Relaxed surfaces of CsLaTh2O6 (P-3m1)

Miller indices refer to the conventional cell with roughly a = 3.9 Å, c = 13.4 Å. A slab's termination, or an adsorbate's site, needn't be the most stable one. Unless it was free, the lattice is the bulk crystal's, which may come from another functional.

A (0001) slab (2 Cs, 2 La, 12 O and 4 Th atoms), relaxed in r2SCAN:
20
Lattice="3.902 0 0 0 6.7585 0 0 0 29.6403" pbc="T T F"
Cs 0 0.107 8.486
O 1.951 5.757 10.304
O 0 2.178 10.494
Th 0 4.491 11.537
Th 1.951 1.149 11.61
O 1.951 3.436 12.134
O 0 6.712 12.19
O 1.951 1.152 13.83
O 0 4.479 13.794
La 1.951 3.397 14.827
La 0 6.741 14.813
O 0 2.227 15.81
O 1.951 5.659 15.846
O 1.951 3.426 17.451
O 0 6.701 17.506
Th 0 2.23 18.03
Th 1.951 5.647 18.104
O 1.951 1.201 19.146
O 0 4.38 19.336
Cs 1.951 3.272 21.154

A (0001) slab (4 Cs, 4 La, 24 O and 8 Th atoms), relaxed in r2SCAN with the first 26 atoms held:
40
Lattice="3.902 0 0 0 6.7585 0 0 0 42.9005" pbc="T T F"
O 1.951 1.126 13.821
O 0 4.506 13.821
La 0 0 14.82
La 1.951 3.379 14.82
O 0 2.253 15.819
O 1.951 5.632 15.819
O 0 0 17.462
O 1.951 3.379 17.462
Th 0 2.253 18.042
Th 1.951 5.632 18.042
O 1.951 1.126 19.218
O 0 4.506 19.218
Cs 0 0 21.45
Cs 1.951 3.379 21.45
O 0 2.253 23.682
O 1.951 5.632 23.682
Th 1.951 1.126 24.859
Th 0 4.506 24.859
O 0 0 25.439
O 1.951 3.379 25.439
O 1.951 1.126 27.082
O 0 4.506 27.082
La 0 0 28.08
La 1.951 3.379 28.08
O 0 2.253 29.079
O 1.951 5.632 29.079
Cs 0 0.087 8.498
O 1.951 5.743 10.315
O 0 2.187 10.498
Th 1.951 1.146 11.603
Th 0 4.492 11.56
O 1.951 3.429 12.159
O 0 6.717 12.178
O 1.951 3.421 30.722
O 0 6.709 30.742
Th 0 2.234 31.298
Th 1.951 5.646 31.341
O 1.951 1.193 32.402
O 0 4.394 32.586
Cs 1.951 3.293 34.403
